Relaxed point defects in VTe4 (P4/mcc)

Each is one defect in a periodic cell, named by the atoms that it adds and removes. Nearby atoms may have rearranged, and its site needn't be the most stable one. Unless it was free, the lattice is the bulk crystal's, which may come from another functional.

One V vacancy (Te48V11, net moment 2 μB), relaxed in r2SCAN+rVV10:
59
Lattice="6.3919 6.3919 -7.1829 6.3919 -6.3919 -7.1829 -25.5677 0 7.1829" pbc="T T T"
Te 7.332 -2.011 -10.788
Te 4.369 -0.897 -10.778
Te 8.425 0.885 -10.746
V -6.387 0.002 -8.966
V 0 0 -8.979
V 6.387 0.002 -8.992
Te 4.469 -5.503 -7.243
Te 0.941 -4.39 -7.194
Te -0.877 -2.041 -7.196
Te 5.505 -2.026 -7.214
Te -4.369 -0.897 -7.179
Te 2.048 -0.887 -7.205
Te -8.425 0.885 -7.211
Te -2.027 0.902 -7.192
Te 4.407 0.947 -7.191
Te -5.494 2.027 -7.162
Te 0.91 2.022 -7.199
Te 5.484 4.469 -7.24
V -6.405 -0.002 -5.384
V 0.005 -0.002 -5.423
V 0.014 6.39 -5.39
Te -4.365 -5.49 -3.583
Te -7.302 -4.369 -3.576
Te -0.898 -4.365 -3.613
Te -5.5 -2.023 -3.591
Te 0.907 -2.029 -3.644
Te -8.431 -0.888 -3.558
Te -2.033 -0.901 -3.645
Te -4.371 0.898 -3.604
Te 2.055 0.882 -3.645
Te -7.333 2.002 -3.58
Te -0.878 2.046 -3.646
Te -11.897 4.366 -3.56
Te -5.515 4.351 -3.578
Te -8.44 5.505 -3.57
Te -11.876 -1.923 -3.535
Te -14.708 -0.882 -3.538
Te -10.861 0.889 -3.532
Te -13.687 1.923 -3.537
V 0.003 0.002 -1.895
V -6.392 -0.005 -1.796
V -12.787 0.002 -1.696
Te -18.273 -4.469 -0.055
Te -17.252 5.51 -0.053
Te -7.284 -2.023 0
Te -17.193 -0.943 0.004
Te -4.353 -0.888 -0.034
Te -8.413 0.898 0.013
Te -18.295 2.028 -0.03
Te -13.724 4.381 0.014
Te -13.691 -2.029 0.052
Te -10.751 -0.901 0.054
Te -14.839 0.882 0.054
Te -11.906 2.046 0.054
V -19.176 0.001 1.796
V -12.788 -0.002 1.832
Te -21.158 -0.943 3.588
Te -17.19 0.947 3.599
Te -20.057 2.028 3.622

One Te vacancy (Te47V12), relaxed in r2SCAN+rVV10:
59
Lattice="6.3919 6.3919 -7.1829 6.3919 -6.3919 -7.1829 -25.5677 0 7.1829" pbc="T T T"
Te 7.305 -2.016 -10.785
Te 4.371 -0.9 -10.795
Te 8.457 0.904 -10.791
V 0.007 0.02 -8.974
V 6.419 0.022 -9.024
V -6.419 0.017 -8.943
Te 4.518 -5.469 -7.175
Te 0.892 -4.327 -7.193
Te -0.925 -1.996 -7.174
Te 5.54 -1.939 -7.172
Te -4.384 -0.895 -7.171
Te 4.372 0.814 -7.176
Te -2.029 0.904 -7.153
Te -8.473 0.955 -7.172
Te -5.498 2.055 -7.181
Te 5.432 4.175 -7.18
Te 1.992 -0.907 -7.148
Te 0.963 2.004 -7.144
V -12.833 -0.193 -5.45
V 0.018 -6.361 -5.388
V -6.416 0.02 -5.403
V -0.007 0.013 -5.323
Te -10.8 0.903 -3.735
Te -13.643 2.032 -3.69
Te -4.352 -5.478 -3.597
Te -0.911 -4.355 -3.602
Te -7.277 -4.341 -3.599
Te -11.896 -2.075 -3.581
Te 0.889 -2.073 -3.591
Te -5.489 -2.005 -3.609
Te -14.829 -0.925 -3.581
Te -8.433 -0.873 -3.612
Te -2.071 -0.909 -3.597
Te -4.363 0.926 -3.616
Te -7.307 2.049 -3.606
Te -11.87 4.394 -3.564
Te -5.499 4.386 -3.604
Te -8.407 5.517 -3.594
Te -0.871 2.019 -3.482
Te 1.988 0.892 -3.446
V -12.777 0.026 -1.845
V -6.378 0.038 -1.83
V -0.051 -0.193 -1.726
Te -13.685 -1.991 -0.012
Te -7.201 -1.996 -0.013
Te -17.222 -1.01 0.004
Te -10.74 -0.868 -0.041
Te -4.372 -0.857 -0.017
Te -14.823 0.854 -0.031
Te -8.403 0.911 -0.017
Te -18.259 1.986 0.007
Te -11.855 2.047 -0.042
Te -13.674 4.357 0.003
Te -17.188 5.59 0.005
V -12.765 0.031 1.77
V -19.158 0.024 1.855
Te -21.221 -0.896 3.631
Te -17.136 0.909 3.631
Te -20.103 2.025 3.617
